Relaxed structures from a DFT study of the hcp Ru(0001) / fcc Rh(111) junction

They can include metastable forms and reference structures, such as a clean host or a free molecule. Learned potentials proposed many of the starting structures, and made any amorphous part.

The stack (Rh20Ru20), relaxed in r2SCAN under constraints:
40
Lattice="5.3917 0 0 -2.6958 4.6693 0 0 0 33" pbc="T T F"
Ru 0 1.556 6.5
Ru 2.696 1.556 6.5
Ru -1.348 3.891 6.5
Ru 1.348 3.891 6.5
Ru 0 0 8.635
Ru 2.696 0 8.635
Ru -1.348 2.335 8.635
Ru 1.348 2.335 8.635
Ru 0.001 1.559 10.765
Ru 2.696 1.559 10.765
Ru -1.347 3.894 10.765
Ru 1.348 3.894 10.765
Ru 0 0.001 12.915
Ru 2.696 0.001 12.915
Ru -1.347 2.335 12.915
Ru 1.348 2.335 12.915
Ru 0.001 1.557 15.018
Ru 2.697 1.557 15.018
Ru -1.347 3.892 15.018
Ru 1.349 3.892 15.018
Rh 0.002 0 17.174
Rh 2.698 0 17.174
Rh -1.346 2.335 17.174
Rh 1.35 2.335 17.174
Rh 0.003 1.56 19.388
Rh 2.698 1.56 19.388
Rh -1.345 3.894 19.388
Rh 1.35 3.894 19.388
Rh 1.348 0.782 21.589
Rh 4.044 0.782 21.589
Rh 0 3.117 21.589
Rh 2.696 3.117 21.589
Rh 0.002 0.005 23.755
Rh 2.698 0.005 23.755
Rh -1.346 2.34 23.755
Rh 1.35 2.34 23.755
Rh 0.002 1.562 25.946
Rh 2.698 1.562 25.946
Rh -1.346 3.896 25.946
Rh 1.35 3.896 25.946

The stack (Rh20Ru20), relaxed in r2SCAN under constraints:
40
Lattice="5.3917 0 0 -2.6958 4.6693 0 0 0 33" pbc="T T F"
Ru 0 1.556 6.5
Ru 2.696 1.556 6.5
Ru -1.348 3.891 6.5
Ru 1.348 3.891 6.5
Ru 0 0 8.635
Ru 2.696 0 8.635
Ru -1.348 2.335 8.635
Ru 1.348 2.335 8.635
Ru 0 1.559 10.765
Ru 2.696 1.559 10.765
Ru -1.347 3.894 10.765
Ru 1.348 3.894 10.765
Ru 0.001 0.001 12.912
Ru 2.697 0.001 12.912
Ru -1.347 2.335 12.912
Ru 1.349 2.335 12.912
Ru 0.003 1.556 15.019
Ru 2.699 1.556 15.019
Ru -1.345 3.891 15.019
Ru 1.351 3.891 15.019
Rh -1.344 2.333 17.179
Rh 1.352 2.333 17.179
Rh -2.692 4.668 17.179
Rh 0.004 4.668 17.179
Rh 1.354 0.773 19.408
Rh 4.05 0.773 19.408
Rh 0.006 3.108 19.408
Rh 2.702 3.108 19.408
Rh 0.009 1.551 21.608
Rh 2.704 1.551 21.608
Rh -1.339 3.886 21.608
Rh 1.357 3.886 21.608
Rh -1.342 2.327 23.773
Rh 1.354 2.327 23.773
Rh -2.689 4.662 23.773
Rh 0.006 4.662 23.773
Rh 1.354 0.771 25.964
Rh 4.05 0.771 25.964
Rh 0.006 3.106 25.964
Rh 2.702 3.106 25.964

The stack (Rh20Ru20), relaxed in r2SCAN under constraints:
40
Lattice="5.3917 0 0 -2.6958 4.6693 0 0 0 33" pbc="T T F"
Ru 0 1.556 6.5
Ru 2.696 1.556 6.5
Ru -1.348 3.891 6.5
Ru 1.348 3.891 6.5
Ru 0 0 8.635
Ru 2.696 0 8.635
Ru -1.348 2.335 8.635
Ru 1.348 2.335 8.635
Ru 0 1.559 10.763
Ru 2.696 1.559 10.763
Ru -1.348 3.894 10.763
Ru 1.348 3.894 10.763
Ru 0 0.001 12.917
Ru 2.696 0.001 12.917
Ru -1.348 2.336 12.917
Ru 1.348 2.336 12.917
Ru 0 1.558 15.021
Ru 2.696 1.558 15.021
Ru -1.348 3.893 15.021
Ru 1.348 3.893 15.021
Rh 0.001 0.001 17.164
Rh 2.697 0.001 17.164
Rh -1.347 2.335 17.164
Rh 1.349 2.335 17.164
Rh 0 1.556 19.384
Rh 2.696 1.556 19.384
Rh -1.348 3.891 19.384
Rh 1.348 3.891 19.384
Rh 1.349 2.332 21.584
Rh 4.044 2.332 21.584
Rh 0.001 4.667 21.584
Rh 2.697 4.667 21.584
Rh 1.346 0.775 23.749
Rh 4.042 0.775 23.749
Rh -0.002 3.109 23.749
Rh 2.694 3.109 23.749
Rh -0.002 1.553 25.939
Rh 2.694 1.553 25.939
Rh -1.35 3.888 25.939
Rh 1.346 3.888 25.939

The stack (Rh20Ru20), relaxed in r2SCAN under constraints:
40
Lattice="5.3917 0 0 -2.6958 4.6693 0 0 0 33" pbc="T T F"
Ru 0 1.556 6.5
Ru 2.696 1.556 6.5
Ru -1.348 3.891 6.5
Ru 1.348 3.891 6.5
Ru 0 0 8.635
Ru 2.696 0 8.635
Ru -1.348 2.335 8.635
Ru 1.348 2.335 8.635
Ru 0 1.559 10.765
Ru 2.696 1.559 10.765
Ru -1.348 3.894 10.765
Ru 1.348 3.894 10.765
Ru 0.001 0.001 12.912
Ru 2.697 0.001 12.912
Ru -1.347 2.336 12.912
Ru 1.349 2.336 12.912
Ru 0.001 1.558 15.019
Ru 2.697 1.558 15.019
Ru -1.347 3.892 15.019
Ru 1.349 3.892 15.019
Rh 0.002 0.001 17.17
Rh 2.697 0.001 17.17
Rh -1.346 2.335 17.17
Rh 1.35 2.335 17.17
Rh 1.348 0.779 19.407
Rh 4.044 0.779 19.407
Rh 0 3.113 19.407
Rh 2.696 3.113 19.407
Rh -0.001 0.001 21.612
Rh 2.695 0.001 21.612
Rh -1.349 2.335 21.612
Rh 1.347 2.335 21.612
Rh 0.002 1.557 23.772
Rh 2.698 1.557 23.772
Rh -1.346 3.892 23.772
Rh 1.35 3.892 23.772
Rh 1.35 0.779 25.963
Rh 4.046 0.779 25.963
Rh 0.002 3.114 25.963
Rh 2.698 3.114 25.963

The stack (Rh20Ru20), relaxed in r2SCAN under constraints:
40
Lattice="5.3917 0 0 -2.6958 4.6693 0 0 0 33" pbc="T T F"
Ru 0 1.556 6.5
Ru 2.696 1.556 6.5
Ru -1.348 3.891 6.5
Ru 1.348 3.891 6.5
Ru 0 0 8.635
Ru 2.696 0 8.635
Ru -1.348 2.335 8.635
Ru 1.348 2.335 8.635
Ru 0.002 1.559 10.764
Ru 2.698 1.559 10.764
Ru -1.346 3.894 10.764
Ru 1.35 3.894 10.764
Ru 0.001 0.001 12.901
Ru 2.697 0.001 12.901
Ru -1.347 2.336 12.901
Ru 1.349 2.336 12.901
Ru 0.004 1.558 15.032
Ru 2.7 1.558 15.032
Ru -1.344 3.893 15.032
Ru 1.352 3.893 15.032
Rh 1.35 0.781 17.22
Rh 4.046 0.781 17.22
Rh 0.002 3.115 17.22
Rh 2.698 3.115 17.22
Rh 0.004 0.003 19.446
Rh 2.7 0.003 19.446
Rh -1.344 2.338 19.446
Rh 1.352 2.338 19.446
Rh 1.352 0.779 21.65
Rh 4.048 0.779 21.65
Rh 0.004 3.114 21.65
Rh 2.7 3.114 21.65
Rh 0.002 1.558 23.809
Rh 2.698 1.558 23.809
Rh -1.346 3.892 23.809
Rh 1.35 3.892 23.809
Rh 0.002 0.001 25.999
Rh 2.698 0.001 25.999
Rh -1.346 2.336 25.999
Rh 1.35 2.336 25.999

The stack (Rh20Ru20), relaxed in r2SCAN under constraints:
40
Lattice="5.3917 0 0 -2.6958 4.6693 0 0 0 33" pbc="T T F"
Ru 0 1.556 6.5
Ru 2.696 1.556 6.5
Ru -1.348 3.891 6.5
Ru 1.348 3.891 6.5
Ru 0 0 8.635
Ru 2.696 0 8.635
Ru -1.348 2.335 8.635
Ru 1.348 2.335 8.635
Ru 0.001 1.56 10.765
Ru 2.697 1.56 10.765
Ru -1.347 3.894 10.765
Ru 1.349 3.894 10.765
Ru 0 0.001 12.901
Ru 2.696 0.001 12.901
Ru -1.348 2.336 12.901
Ru 1.348 2.336 12.901
Ru 0.002 1.559 15.028
Ru 2.698 1.559 15.028
Ru -1.346 3.894 15.028
Ru 1.35 3.894 15.028
Rh 1.346 0.781 17.226
Rh 4.042 0.781 17.226
Rh -0.001 3.116 17.226
Rh 2.694 3.116 17.226
Rh -0.003 0.006 19.443
Rh 2.693 0.006 19.443
Rh -1.351 2.34 19.443
Rh 1.345 2.34 19.443
Rh -0.006 1.563 21.643
Rh 2.69 1.563 21.643
Rh -1.354 3.898 21.643
Rh 1.342 3.898 21.643
Rh 1.344 0.787 23.806
Rh 4.039 0.787 23.806
Rh -0.004 3.122 23.806
Rh 2.692 3.122 23.806
Rh -0.004 0.009 25.996
Rh 2.692 0.009 25.996
Rh -1.352 2.343 25.996
Rh 1.344 2.343 25.996

One of the parted halves (Ru20), relaxed in r2SCAN with the first 8 atoms held:
20
Lattice="5.3917 0 0 -2.6958 4.6693 0 0 0 33" pbc="T T F"
Ru 0 1.556 6.5
Ru 2.696 1.556 6.5
Ru -1.348 3.891 6.5
Ru 1.348 3.891 6.5
Ru 0 0 8.635
Ru 2.696 0 8.635
Ru -1.348 2.335 8.635
Ru 1.348 2.335 8.635
Ru 0 1.561 10.77
Ru 2.696 1.561 10.77
Ru -1.348 3.896 10.769
Ru 1.348 3.896 10.77
Ru 0.001 0 12.922
Ru 2.696 0 12.921
Ru -1.348 2.335 12.92
Ru 1.349 2.335 12.921
Ru 0.001 1.557 14.977
Ru 2.695 1.558 14.977
Ru -1.348 3.894 14.977
Ru 1.349 3.893 14.976

One of the parted halves (Rh20), relaxed in r2SCAN with the first 8 atoms held:
20
Lattice="5.3917 0 0 -2.6958 4.6693 0 0 0 33" pbc="T T F"
Rh 0.002 0.005 23.755
Rh 2.698 0.005 23.755
Rh -1.346 2.34 23.755
Rh 1.35 2.34 23.755
Rh 0.002 1.562 25.946
Rh 2.698 1.562 25.946
Rh -1.346 3.896 25.946
Rh 1.35 3.896 25.946
Rh 0.003 0.007 17.241
Rh 2.699 0.006 17.241
Rh -1.344 2.341 17.24
Rh 1.352 2.341 17.241
Rh 0 1.559 19.387
Rh 2.696 1.559 19.387
Rh -1.348 3.893 19.387
Rh 1.348 3.894 19.388
Rh 1.349 0.782 21.575
Rh 4.045 0.782 21.574
Rh 0.001 3.116 21.574
Rh 2.697 3.116 21.574
